Relaxed point defects in BiScS3 (R3c)

Each is one defect in a periodic cell, named by the atoms that it adds and removes. Nearby atoms may have rearranged, and its site needn't be the most stable one. Unless it was free, the lattice is the bulk crystal's, which may come from another functional.

One interstitial Bi atom (Bi11S30Sc10, charge +2, atomic moments summing to 0.7 μB), loosely relaxed in r2SCAN:
51
Lattice="0 -7.8862 -5.9448 10.2445 -5.9147 0 -3.4148 -9.8578 5.9448" pbc="T T T"
Bi 3.38 -9.836 -5.518
Sc 6.823 -11.832 -5.427
S 8.188 -13.491 -4.07
S 4.655 -12.162 -4.106
S 0.784 -9.772 -4.124
S 7.559 -9.77 -4.072
S 1.232 -6.293 -4.073
Bi 6.862 -15.785 -3.03
Bi 3.453 -9.826 -2.423
Sc -0.032 -7.867 -2.424
Sc 6.863 -7.882 -2.375
Sc 3.418 -13.805 -2.34
S -1.395 -9.602 -1.155
S 2.019 -3.817 -1.172
S 6.069 -17.64 -1.127
S 2.013 -15.508 -1.095
S -1.229 -14.16 -1.114
S 5.623 -14.146 -1.13
S 9.017 -8.246 -1.135
S -0.794 -5.825 -1.115
S 6.028 -5.81 -1.147
S 2.729 -11.825 -0.87
S 2.017 -8.255 -0.888
S 5.501 -9.437 -0.839
Bi 3.506 -17.669 -0.052
Bi -0.03 -11.855 -0.082
Bi 6.859 -11.866 -0.012
Bi 3.465 -6.011 0.012
Sc 6.871 -15.753 0.532
Sc -0.051 -3.951 0.547
Sc -0.017 -15.747 0.558
Sc 3.396 -9.882 0.834
S 1.387 -17.481 1.827
S 0.801 -13.715 1.817
S 7.654 -13.7 1.848
S -2.054 -11.638 1.766
S 4.718 -16.147 1.89
S 4.849 -11.606 1.918
S 1.169 -10.194 1.89
S 8.116 -10.242 1.906
S 1.417 -5.571 1.915
S 4.171 -7.78 1.977
Bi 6.711 -19.765 2.854
Bi 3.455 -13.86 2.858
Bi 0.071 -7.747 2.871
Sc -0.056 -11.858 3.378
Sc 6.852 -11.84 3.549
S 2.244 -12.112 4.736
S 5.405 -13.529 4.82
S -0.909 -9.735 4.77
Bi 6.719 -15.722 5.909

S in place of one Sc atom (Bi10S31Sc9, charge +1), loosely relaxed in r2SCAN:
50
Lattice="0 -7.8862 -5.9448 10.2445 -5.9147 0 -3.4148 -9.8578 5.9448" pbc="T T T"
Bi -0.028 -7.9 -5.713
Sc 6.872 -11.819 -5.43
S 8.104 -13.487 -4.106
S 4.643 -12.149 -4.07
S 0.746 -9.882 -4.072
S 1.308 -6.278 -4.13
Bi 6.816 -15.711 -3.078
Bi 3.335 -9.898 -3.121
Sc 3.425 -13.836 -2.359
Sc 6.813 -7.935 -2.402
S -0.023 -7.9 -1.76
S -1.184 -14.159 -1.151
S 6.042 -5.79 -1.172
S 6.232 -17.561 -1.067
S 2.029 -15.544 -1.135
S 5.616 -14.124 -1.09
S 2.649 -11.723 -1.084
S 5.217 -9.436 -1.101
S 8.948 -8.515 -1.139
S 1.975 -8.153 -1.085
S -0.767 -6.033 -1.089
S 2.017 -3.737 -1.136
S -1.205 -9.446 -1.009
Bi 3.447 -17.782 -0.056
Bi 0.099 -11.959 0.007
Bi 6.732 -11.751 0.033
Bi 3.452 -5.793 0.003
Sc -0.013 -15.83 0.528
Sc 3.381 -9.877 0.643
Sc 0.052 -3.956 0.6
Sc 6.75 -15.712 0.671
S 4.213 -19.621 1.848
S 1.434 -17.561 1.761
S 7.592 -13.61 1.828
S 4.654 -16.145 1.911
S 0.777 -13.73 1.854
S -2.045 -11.567 1.87
S 4.827 -11.488 1.891
S 1.26 -10.26 1.906
S 8.079 -10.197 1.868
S 4.25 -7.781 1.911
S 1.437 -5.673 1.872
Bi 6.868 -19.716 2.81
Bi 0.012 -7.919 2.947
Bi 3.44 -13.794 2.97
Sc -0.032 -11.822 3.567
Sc 6.872 -11.779 3.592
S 5.454 -13.496 4.833
S 2.151 -12.167 4.828
S -0.831 -9.767 4.798

S in place of one Sc atom (Bi10S31Sc9, charge -1), loosely relaxed in r2SCAN:
50
Lattice="0 -7.8862 -5.9448 10.2445 -5.9147 0 -3.4148 -9.8578 5.9448" pbc="T T T"
Bi -0.022 -7.896 -5.633
Sc 6.893 -11.842 -5.42
S 1.332 -6.254 -4.105
S 8.128 -13.48 -4.044
S 4.74 -12.116 -3.99
S 0.728 -9.833 -3.982
Bi 6.858 -15.768 -3.059
Bi 3.34 -9.854 -3.125
Sc 3.414 -13.765 -2.355
Sc 6.837 -7.94 -2.431
S 5.914 -17.695 -1.154
S 2.016 -15.498 -1.152
S -1.245 -14.14 -1.167
S 2.356 -8 -1.158
S 6.06 -5.822 -1.161
S 5.583 -14.142 -1.101
S 2.588 -11.654 -1.125
S -1.583 -9.911 -1.124
S 5.33 -9.533 -1.128
S 8.95 -8.426 -1.121
S -0.583 -5.879 -1.053
S 2.016 -3.637 -1.128
S 0.233 -7.793 -0.992
Bi 3.364 -17.79 -0.068
Bi -0.068 -11.899 -0.083
Bi 6.799 -11.816 -0.011
Bi 3.502 -5.737 0.062
Sc -0.014 -15.784 0.516
Sc 6.784 -15.84 0.522
Sc 3.406 -9.79 0.567
Sc 0.043 -3.885 0.617
S 4.219 -19.621 1.819
S 1.369 -17.495 1.833
S 7.595 -13.706 1.795
S 4.827 -11.555 1.77
S 1.254 -10.203 1.841
S 4.621 -16.167 1.865
S 0.78 -13.745 1.876
S -2.05 -11.607 1.861
S 8.078 -10.243 1.885
S 4.183 -7.727 1.874
S 1.437 -5.587 1.889
Bi -3.347 -13.852 2.865
Bi 3.397 -13.862 2.914
Bi 0.025 -7.912 2.87
Sc 6.801 -11.851 3.54
Sc -0.013 -11.804 3.515
S 5.444 -13.564 4.807
S 2.14 -12.207 4.805
S -0.811 -9.729 4.755

S in place of one Sc atom (Bi10S31Sc9, charge -3), loosely relaxed in r2SCAN:
50
Lattice="0 -7.8862 -5.9448 10.2445 -5.9147 0 -3.4148 -9.8578 5.9448" pbc="T T T"
Bi 0.041 -7.829 -5.647
Sc 6.758 -11.841 -5.372
S 0.911 -9.832 -4.169
S 4.586 -12.193 -4.145
S 8.132 -13.436 -4.042
S 1.382 -6.166 -4.043
Bi 6.765 -15.627 -3.223
Bi 3.369 -9.749 -3.016
Sc 3.402 -13.789 -2.472
Sc 6.895 -7.859 -2.399
S -1.333 -10.162 -1.562
S 5.931 -17.605 -1.163
S 2.019 -15.478 -1.163
S -1.185 -14.096 -1.169
S 5.645 -14.139 -1.242
S 9.44 -11.556 -1.192
S 2.028 -3.712 -1.218
S 2.712 -11.757 -1.134
S 5.568 -9.605 -1.06
S 2.204 -8.317 -1.101
S 9.056 -8.081 -1.139
S 6.018 -5.822 -1.137
S -1.216 -8.647 -0.198
Bi 6.987 -11.794 -0.05
Bi 3.325 -6.015 -0.14
Bi 3.42 -17.714 -0.035
Bi 0.152 -11.934 0.051
Sc 7.007 -15.772 0.396
Sc -0.001 -15.762 0.521
Sc 3.452 -9.847 0.505
Sc -0.018 -3.895 0.47
S 4.725 -16.112 1.816
S -1.931 -11.561 1.805
S 4.129 -7.782 1.827
S 1.345 -5.685 1.784
S 4.144 -19.597 1.853
S 1.386 -17.409 1.902
S 0.871 -13.748 1.883
S 4.818 -11.552 1.86
S 1.384 -10.26 1.942
S 8.097 -10.203 1.861
S 7.463 -13.698 2.09
Bi 6.822 -19.739 2.901
Bi -0.09 -7.932 2.859
Bi 3.539 -13.788 2.955
Sc 0.013 -11.825 3.542
Sc 6.778 -11.781 3.592
S 2.168 -12.173 4.823
S -0.785 -9.765 4.836
S 5.419 -13.485 4.922

S in place of one Sc atom (Bi10S31Sc9, charge -5), loosely relaxed in r2SCAN:
50
Lattice="0 -7.8862 -5.9448 10.2445 -5.9147 0 -3.4148 -9.8578 5.9448" pbc="T T T"
Bi 0.096 -7.824 -5.653
Sc 6.741 -11.891 -5.335
S 0.925 -9.864 -4.205
S 8.112 -13.536 -4.061
S 4.551 -12.195 -4.143
S 7.495 -9.769 -4.044
Bi 6.849 -15.799 -3.226
Bi 3.431 -9.75 -2.976
Sc 3.406 -13.828 -2.462
Sc 6.848 -7.884 -2.381
S -1.444 -10.281 -1.614
S 9.494 -11.466 -1.383
S 5.703 -14.226 -1.314
S 2.033 -3.701 -1.295
S 9.056 -8.061 -1.163
S 5.946 -17.635 -1.086
S 2.074 -15.463 -1.111
S -1.244 -14.073 -1.079
S 2.702 -11.767 -1.143
S 5.564 -9.65 -1.061
S 2.199 -8.317 -1.119
S 5.992 -5.838 -1.127
Bi 3.329 -6.038 -0.151
Bi 0.034 -11.88 -0.076
Bi 3.442 -17.654 -0.02
Bi 7.239 -12.069 0.005
S -1.06 -8.061 0.113
Sc 7.156 -15.663 0.363
Sc 0.027 -3.896 0.389
Sc 0.022 -15.742 0.475
Sc 3.456 -9.852 0.499
S 4.71 -16.157 1.788
S 0.913 -13.689 1.849
S -1.881 -11.439 1.802
S 8.191 -10.416 1.822
S 4.128 -7.774 1.792
S 1.345 -5.694 1.78
S 1.37 -17.394 1.925
S -2.019 -16.001 1.89
S 4.777 -11.509 1.925
S 1.345 -10.155 1.924
S 7.102 -13.913 2.365
Bi -0.287 -7.912 2.581
Bi 6.79 -19.646 2.78
Bi 3.534 -13.734 2.984
Sc 0.053 -11.785 3.517
Sc 6.746 -11.811 3.638
S 2.162 -12.206 4.817
S -0.766 -9.8 4.891
S 5.362 -13.418 5.08

S in place of one Sc atom (Bi10S31Sc9, charge -2, atomic moments summing to 0.7 μB), loosely relaxed in r2SCAN:
50
Lattice="0 -7.8862 -5.9448 10.2445 -5.9147 0 -3.4148 -9.8578 5.9448" pbc="T T T"
Bi 0.008 -7.85 -5.652
Sc 6.762 -11.844 -5.375
S 4.586 -12.184 -4.142
S 0.872 -9.853 -4.146
S 8.119 -13.458 -4.047
S 1.367 -6.211 -4.038
Bi 6.741 -15.66 -3.22
Bi 3.345 -9.752 -3.028
Sc 3.401 -13.783 -2.477
Sc 6.903 -7.869 -2.409
S -1.27 -10.068 -1.533
S 2.016 -15.488 -1.161
S -1.194 -14.115 -1.155
S 5.64 -14.127 -1.234
S 9.374 -11.581 -1.201
S 6.031 -5.822 -1.151
S 2.024 -3.728 -1.213
S 6.005 -17.586 -1.14
S 2.711 -11.755 -1.133
S 5.543 -9.59 -1.067
S 2.213 -8.297 -1.104
S 9.057 -8.152 -1.145
S -1.177 -8.496 -0.293
Bi 3.354 -6.002 -0.148
Bi 3.441 -17.724 -0.034
Bi 6.901 -11.751 -0.03
Bi 0.175 -11.981 0.054
Sc 6.96 -15.705 0.42
Sc -0.006 -15.786 0.533
Sc 3.434 -9.839 0.502
Sc 0.005 -3.923 0.485
S 4.173 -19.599 1.841
S 4.738 -16.111 1.819
S -1.944 -11.532 1.783
S 4.144 -7.783 1.832
S 1.353 -5.705 1.775
S 1.41 -17.436 1.873
S 0.851 -13.763 1.899
S 4.815 -11.519 1.895
S 1.347 -10.259 1.921
S 8.108 -10.207 1.879
S 7.47 -13.731 2.086
Bi -3.385 -13.829 2.867
Bi -0.058 -7.935 2.906
Bi 3.538 -13.79 2.96
Sc 0.007 -11.819 3.55
Sc 6.791 -11.781 3.593
S 2.175 -12.165 4.813
S -0.794 -9.781 4.847
S 5.423 -13.486 4.908

S in place of one Bi atom (Bi9S31Sc10, charge +1), loosely relaxed in r2SCAN:
50
Lattice="0 -7.8862 -5.9448 10.2445 -5.9147 0 -3.4148 -9.8578 5.9448" pbc="T T T"
Sc 6.897 -11.757 -5.517
S 0.032 -7.882 -5.206
S 8.438 -13.541 -4.187
S 0.708 -9.591 -4.176
S 1.148 -6.453 -4.171
S 4.865 -12.227 -3.985
Bi 6.763 -15.905 -2.98
Bi 3.609 -9.92 -2.975
Sc 3.428 -13.772 -2.373
Sc 6.871 -7.844 -2.408
Sc 0.011 -7.925 -2.146
S 9.042 -8.208 -1.153
S 6.046 -17.639 -1.136
S 2.03 -15.484 -1.098
S -1.266 -14.177 -1.103
S 5.589 -14.162 -1.089
S 2.627 -11.723 -1.078
S -1.4 -9.667 -1.11
S 5.426 -9.58 -1.131
S 2.242 -8.181 -1.108
S -0.819 -5.827 -1.104
S 6.042 -5.814 -1.1
S 2.006 -3.667 -1.056
Bi 3.376 -17.729 -0.048
Bi -0.01 -11.953 0.034
Bi 6.803 -11.874 -0.007
Bi 3.422 -5.851 0.037
Sc 0.03 -15.819 0.463
Sc -0.052 -3.97 0.503
Sc 6.811 -15.746 0.582
Sc 3.381 -9.858 0.593
S 4.213 -19.594 1.842
S 1.396 -17.496 1.845
S 7.63 -13.697 1.843
S 4.646 -16.119 1.856
S 0.627 -13.808 1.93
S -2.055 -11.53 1.87
S 4.811 -11.542 1.866
S 1.251 -10.267 1.898
S 8.076 -10.22 1.885
S 4.161 -7.803 1.907
S 1.422 -5.487 1.91
Bi 3.435 -13.796 2.936
Bi 6.753 -19.535 2.982
Bi -0.001 -7.952 2.958
Sc 6.801 -11.902 3.556
Sc -0.054 -11.795 3.591
S 5.429 -13.611 4.756
S 2.143 -12.172 4.844
S -0.85 -9.717 4.775

Sc in place of one S atom (Bi10S29Sc11, charge +1), relaxed in r2SCAN:
50
Lattice="0 -7.8862 -5.9448 10.2445 -5.9147 0 -3.4148 -9.8578 5.9448" pbc="T T T"
Sc 6.765 -11.712 -5.438
S 4.591 -12.152 -4.058
S 0.798 -9.707 -4.086
S 8.157 -13.292 -3.928
S 1.204 -6.17 -3.909
Bi 6.54 -15.776 -3.088
Bi 3.548 -9.88 -3.005
Bi 9.977 -9.948 -2.803
Sc -0.002 -7.935 -2.598
Sc 3.451 -13.79 -2.334
Sc 6.775 -7.807 -2.309
S 6.156 -17.69 -1.262
S 5.639 -14.206 -1.204
S 2.531 -11.67 -1.224
S -1.294 -9.578 -1.06
S 5.31 -9.467 -1.097
S 1.938 -3.707 -1.067
Bi 8.135 -11.819 -0.983
S 1.958 -8.132 -0.997
S 8.97 -8.077 -0.985
S 6.027 -5.784 -0.988
S -1.475 -14.173 -0.927
S 2.047 -15.247 -0.766
Bi 3.377 -5.857 -0.057
Bi 6.704 -23.505 -0.024
Bi 3.486 -17.643 0.009
Bi -0.119 -11.865 0.02
Sc 3.424 -9.98 0.533
Sc 6.857 -15.791 0.555
Sc -0.089 -7.993 0.564
Sc 0.023 -3.796 0.666
Sc -0.037 -15.691 0.876
S 8.037 -10.452 1.446
S 1.214 -5.868 1.699
S 7.907 -13.853 1.85
S 4.736 -11.682 1.778
S -2.063 -11.594 1.844
S 1.085 -10.067 1.781
S 4.082 -19.532 1.86
S 1.456 -17.399 1.893
S 4.725 -16.093 1.903
S 4.048 -7.839 1.946
S 0.737 -13.61 2.005
Bi 3.401 -13.696 2.922
Sc 6.805 -11.892 3.206
Sc -0.119 -11.801 3.569
Bi -0.016 -7.873 3.582
S 5.404 -13.462 4.792
S 2.126 -12.071 4.808
S -0.782 -9.836 5.157

Sc in place of one S atom (Bi10S29Sc11, charge +3), loosely relaxed in r2SCAN:
50
Lattice="0 -7.8862 -5.9448 10.2445 -5.9147 0 -3.4148 -9.8578 5.9448" pbc="T T T"
Sc 6.8 -11.756 -5.462
S 8.148 -13.499 -4.15
S 0.857 -9.752 -4.223
S 4.602 -12.156 -4.1
S 1.074 -6.21 -4.09
Bi 6.578 -15.723 -3.112
Bi 3.54 -9.885 -3.055
Sc -0.035 -8.032 -2.755
Sc 3.443 -13.79 -2.375
Sc 6.774 -7.849 -2.385
S 5.643 -14.068 -1.215
S 2.516 -11.703 -1.185
S 1.962 -3.765 -1.171
S 6.115 -17.605 -1.136
S 5.377 -9.553 -1.122
S -1.301 -9.452 -1.078
S 8.973 -8.306 -1.131
S 1.976 -8.101 -1.125
S 6.033 -5.773 -1.102
S -1.441 -14.142 -0.917
S 2.051 -15.292 -0.816
Bi 7.527 -11.742 -0.246
Bi -0.026 -11.878 -0.053
Bi 3.47 -5.871 -0.108
Bi 3.475 -17.7 -0.025
Sc 6.748 -15.677 0.496
Sc 3.435 -9.942 0.517
Sc 0.075 -8.013 0.537
Sc 0.033 -3.886 0.559
Sc -0.066 -15.739 0.864
S 7.896 -13.613 1.662
S 1.235 -5.884 1.653
S 4.177 -19.564 1.825
S 8.134 -10.182 1.824
S 1.095 -10.034 1.761
S 1.418 -17.464 1.88
S 4.702 -16.084 1.883
S 0.717 -13.576 1.919
S 4.724 -11.527 1.895
S -2.086 -11.431 1.919
S 4.086 -7.797 1.893
Bi 6.802 -19.473 2.79
Bi 3.415 -13.667 2.889
Sc 6.765 -11.757 3.361
Sc -0.08 -11.808 3.613
Bi 0.028 -7.806 3.578
S 5.422 -13.465 4.768
S 2.145 -12.094 4.791
S -0.755 -9.801 5.082
Bi 6.715 -15.705 5.778

Sc in place of one S atom (Bi10S29Sc11, charge +5), loosely relaxed in r2SCAN:
50
Lattice="0 -7.8862 -5.9448 10.2445 -5.9147 0 -3.4148 -9.8578 5.9448" pbc="T T T"
Sc 6.915 -11.76 -5.473
S 0.923 -9.802 -4.309
S 8.262 -13.543 -4.243
S 1.197 -6.247 -4.188
S 4.721 -12.108 -4.088
Bi 6.765 -15.622 -3.051
Bi 3.502 -9.863 -3.133
Sc 0.049 -7.932 -2.759
Sc 3.433 -13.669 -2.392
Sc 6.956 -7.853 -2.378
S 2.547 -11.618 -1.213
S 9.19 -8.314 -1.174
S -0.671 -5.86 -1.152
S 6.136 -17.521 -1.115
S 5.573 -14.063 -1.091
S -1.243 -9.459 -1.079
S 5.435 -9.519 -1.146
S 2.135 -8.095 -1.146
S 6.134 -5.798 -1.087
S -1.42 -14.073 -0.853
S 2.11 -15.209 -0.802
Bi 6.764 -11.734 -0.137
Bi 3.631 -5.879 -0.09
Bi 3.528 -17.572 -0.024
Bi -0.063 -11.842 -0.006
Sc 3.444 -9.832 0.434
Sc 0.073 -7.741 0.428
Sc 6.882 -15.642 0.582
Sc -0.192 -3.972 0.67
Sc 0.089 -15.719 0.889
S 7.947 -13.547 1.717
S 1.181 -9.849 1.735
S 1.319 -5.753 1.726
S 4.347 -19.543 1.811
S 4.815 -11.532 1.773
S 4.206 -7.645 1.763
S 1.546 -17.448 1.931
S 4.788 -16.067 1.932
S 7.962 -10.085 1.852
S -1.995 -11.411 1.966
S 0.648 -13.586 2.118
Bi 6.815 -19.589 2.703
Bi 3.438 -13.747 2.879
Sc 0.262 -11.452 3.421
Sc 6.799 -11.712 3.503
Bi 0.042 -7.695 3.565
S 5.458 -13.493 4.719
S 2.25 -12.061 4.8
S -0.603 -9.773 5.08
Bi 6.879 -15.743 5.733

Sc in place of one S atom (Bi10S29Sc11, charge -1), loosely relaxed in r2SCAN:
50
Lattice="0 -7.8862 -5.9448 10.2445 -5.9147 0 -3.4148 -9.8578 5.9448" pbc="T T T"
Sc 6.772 -11.764 -5.477
S 8.121 -13.604 -4.305
S 0.75 -9.755 -4.161
S 4.593 -12.159 -4.072
S 1.202 -6.268 -4.042
Bi 6.62 -15.814 -2.972
Bi 3.462 -9.881 -2.996
Bi 10.103 -10.097 -2.914
Sc -0.119 -7.881 -2.698
Sc 3.502 -13.809 -2.288
Sc 6.726 -7.858 -2.341
S 2.525 -11.691 -1.17
S 6.095 -17.661 -1.055
S 5.59 -14.115 -1.076
Bi 8.503 -11.803 -1.074
S 5.294 -9.51 -1.113
S 1.947 -8.127 -1.082
S 5.932 -5.745 -1.136
S 1.944 -3.683 -1.066
S -1.333 -9.541 -1.036
S 8.874 -8.228 -1.036
S -1.447 -14.212 -0.867
S 2.07 -15.297 -0.792
Bi 3.358 -5.844 -0.054
Bi 3.518 -17.692 0.031
Bi -0.16 -11.843 -0.012
Sc 3.418 -9.915 0.539
Sc -0.079 -7.842 0.484
Sc 6.835 -15.679 0.611
Sc -0.17 -3.927 0.634
Sc -0.01 -15.702 0.84
S 1.206 -5.84 1.733
S 4.1 -19.597 1.844
S 1.092 -10.017 1.757
S 1.402 -17.456 1.899
S 7.903 -13.707 1.873
S -2.033 -11.456 1.885
S 4.748 -11.521 1.883
S 4.087 -7.803 1.935
S 4.713 -16.114 1.958
S 0.737 -13.595 1.963
S 8.162 -10.083 2.192
Bi 3.431 -13.648 2.891
Sc 6.812 -11.794 3.338
Bi -0.011 -7.897 3.55
Sc -0.112 -11.797 3.565
S 5.394 -13.499 4.778
S 2.151 -12.08 4.775
S -0.711 -9.858 5.114
Bi 6.655 -15.862 5.779

Sc in place of one S atom (Bi10S29Sc11, charge +2, atomic moments summing to 0.7 μB), loosely relaxed in r2SCAN:
50
Lattice="0 -7.8862 -5.9448 10.2445 -5.9147 0 -3.4148 -9.8578 5.9448" pbc="T T T"
Sc 6.784 -11.745 -5.457
S 0.859 -9.76 -4.201
S 8.156 -13.479 -4.143
S 4.597 -12.179 -4.09
S 7.534 -9.751 -4.054
S 1.176 -6.267 -4.044
Bi 6.565 -15.738 -3.081
Bi 3.543 -9.922 -3.018
Bi 10.077 -10.07 -2.901
Sc -0.032 -8.01 -2.741
Sc 6.797 -7.833 -2.353
Sc 3.468 -13.78 -2.328
S 6.11 -17.611 -1.151
S 5.649 -14.089 -1.173
S 2.526 -11.698 -1.186
S 5.4 -9.57 -1.09
S -1.3 -9.434 -1.063
S 1.98 -8.123 -1.097
S 6.008 -5.763 -1.089
S 1.98 -3.734 -1.12
S 8.943 -8.231 -1.043
S -1.463 -14.167 -0.884
S 2.066 -15.318 -0.816
Bi 7.491 -11.779 -0.211
Bi 3.421 -5.856 -0.095
Bi 3.49 -17.728 0.036
Bi -0.139 -11.868 0.018
Sc 3.435 -9.952 0.53
Sc 6.812 -15.75 0.56
Sc 0.072 -8.024 0.56
Sc -0.001 -3.873 0.551
Sc -0.02 -15.722 0.865
S 1.202 -5.887 1.647
S 7.888 -13.644 1.719
S 1.12 -10.029 1.783
S 1.43 -17.456 1.91
S 4.723 -16.096 1.923
S 0.737 -13.577 1.941
S 4.747 -11.565 1.868
S -2.052 -11.452 1.886
S 8.12 -10.202 1.853
S 4.075 -7.808 1.932
Bi 3.418 -13.683 2.904
Sc 6.768 -11.783 3.379
Sc -0.104 -11.785 3.581
Bi 0.014 -7.815 3.592
S 5.41 -13.472 4.787
S 2.144 -12.08 4.79
S -0.742 -9.806 5.095
Bi 6.691 -15.751 5.791

Sc in place of one S atom (Bi10S29Sc11, charge +4, atomic moments summing to 0.6 μB), loosely relaxed in r2SCAN:
50
Lattice="0 -7.8862 -5.9448 10.2445 -5.9147 0 -3.4148 -9.8578 5.9448" pbc="T T T"
Sc 6.915 -11.713 -5.431
S 0.907 -9.8 -4.296
S 8.243 -13.557 -4.249
S 1.218 -6.249 -4.156
S 4.677 -12.092 -4.105
Bi 6.738 -15.653 -3.084
Bi 3.488 -9.849 -3.127
Sc 0.027 -7.925 -2.755
Sc 3.423 -13.684 -2.413
Sc 6.939 -7.853 -2.399
S 2.567 -11.613 -1.202
S 9.136 -8.269 -1.158
S 6.141 -17.535 -1.124
S 5.58 -14.06 -1.12
S -1.241 -9.474 -1.078
S 5.427 -9.513 -1.144
S 2.112 -8.075 -1.132
S -0.748 -5.906 -1.141
S 6.105 -5.774 -1.103
S -1.407 -14.081 -0.864
S 2.113 -15.234 -0.829
Bi 3.56 -5.796 -0.158
Bi 6.755 -11.729 -0.124
Bi 3.56 -17.686 0.028
Bi -0.031 -11.835 -0.03
Sc 0.036 -7.75 0.437
Sc 3.448 -9.8 0.457
Sc 6.87 -15.651 0.558
Sc -0.167 -3.963 0.591
Sc 0.084 -15.726 0.866
S 7.914 -13.56 1.721
S 1.182 -9.867 1.738
S 4.206 -7.615 1.746
S 1.311 -5.752 1.702
S 4.362 -19.559 1.839
S 4.806 -11.504 1.793
S 1.528 -17.441 1.929
S 4.794 -16.069 1.927
S -1.953 -11.372 1.948
S 8.01 -10.096 1.857
S 0.686 -13.584 2.06
Bi 3.437 -13.767 2.899
Bi -3.136 -13.626 2.906
Sc 0.23 -11.496 3.419
Sc 6.811 -11.723 3.495
Bi 0.058 -7.712 3.557
S 5.457 -13.486 4.727
S 2.227 -12.087 4.803
S -0.609 -9.782 5.071
Bi 6.866 -15.737 5.748

Sc in place of one S atom (Bi10S29Sc11, charge -2, atomic moments summing to 0.7 μB), loosely relaxed in r2SCAN:
50
Lattice="0 -7.8862 -5.9448 10.2445 -5.9147 0 -3.4148 -9.8578 5.9448" pbc="T T T"
Sc 6.786 -11.778 -5.463
S 8.128 -13.584 -4.271
S 4.601 -12.16 -4.074
S 0.731 -9.758 -4.134
S 1.25 -6.294 -4.006
Bi 6.636 -15.793 -2.973
Bi 3.466 -9.87 -2.998
Bi 10.103 -10.13 -2.921
Sc -0.099 -7.88 -2.6
Sc 3.482 -13.814 -2.293
Sc 6.74 -7.871 -2.339
S 2.523 -11.69 -1.175
S 6.064 -17.646 -1.065
S 5.584 -14.104 -1.084
Bi 8.491 -11.773 -1.063
S 5.32 -9.538 -1.123
S 2.025 -8.159 -1.08
S 5.946 -5.757 -1.126
S 1.938 -3.688 -1.068
S -1.365 -9.565 -1.036
S 8.9 -8.2 -1.046
S -1.463 -14.171 -0.857
S 2.068 -15.319 -0.829
Bi 10.098 -5.999 -0.115
Bi 3.498 -17.676 0.025
Bi -0.18 -11.864 -0.004
Bi 3.367 -5.832 -0.046
Sc 3.408 -9.903 0.531
Sc -0.052 -7.873 0.458
Sc 6.833 -15.667 0.607
Sc -0.172 -3.931 0.626
Sc -0.011 -15.708 0.776
S 1.232 -5.804 1.746
S 4.1 -19.593 1.84
S 1.124 -10.044 1.786
S 1.401 -17.436 1.904
S 4.702 -16.114 1.947
S 7.843 -13.694 1.88
S 4.737 -11.519 1.887
S -2.035 -11.441 1.889
S 4.102 -7.796 1.923
S 0.722 -13.615 1.957
S 8.147 -10.081 2.181
Bi 3.428 -13.646 2.896
Sc 6.802 -11.783 3.346
Bi -0.062 -7.894 3.427
Sc -0.113 -11.794 3.566
S 5.391 -13.498 4.782
S 2.139 -12.095 4.782
S -0.732 -9.872 5.096

Bi in place of one S atom (Bi11S29Sc10, charge -1), loosely relaxed in r2SCAN:
50
Lattice="0 -7.8862 -5.9448 10.2445 -5.9147 0 -3.4148 -9.8578 5.9448" pbc="T T T"
Sc 6.833 -11.884 -5.365
S 1.099 -9.727 -4.274
S 8.271 -13.664 -4.187
S 1.252 -6.294 -4.111
S 4.712 -12.234 -4.03
S 7.509 -9.8 -4.034
Bi 6.789 -15.829 -3.03
Bi 10.148 -10.008 -2.975
Bi 3.589 -9.852 -2.906
Sc 0.104 -8.155 -2.619
Sc 6.851 -7.839 -2.382
Sc 3.412 -13.793 -2.336
S -1.384 -9.694 -1.203
S 1.988 -3.7 -1.155
S 6.052 -17.642 -1.054
S 2.005 -15.504 -1.094
S 5.591 -14.181 -1.087
S -1.265 -14.128 -1.091
S 2.205 -8.256 -1.143
S 9.004 -8.195 -1.095
S 5.994 -5.813 -1.099
S 2.73 -11.727 -1.025
S 5.489 -9.486 -0.987
Bi -0.738 -6.092 -0.895
Bi 6.682 -11.88 -0.062
Bi 3.432 -17.77 0.001
Bi -0.014 -11.809 -0.009
Bi 3.381 -5.879 0.019
Sc -0.011 -15.755 0.571
Sc 6.876 -15.773 0.577
Sc 3.384 -9.834 0.641
Sc -0.022 -3.801 0.651
S -1.959 -11.504 1.827
S 1.402 -17.445 1.875
S 4.682 -16.137 1.874
S 0.79 -13.694 1.881
S 7.541 -13.692 1.908
S 1.229 -10.168 1.894
S 8.044 -10.177 1.921
S 4.144 -7.766 1.908
S 1.423 -5.528 1.977
S 4.633 -11.423 2.145
Bi 0.003 -7.819 2.938
Bi 3.385 -13.731 2.954
Sc -0.025 -11.831 3.542
Sc 6.796 -11.789 3.531
S -0.755 -9.717 4.801
S 5.423 -13.504 4.88
S 2.127 -12.212 4.885
Bi 6.845 -15.71 5.777
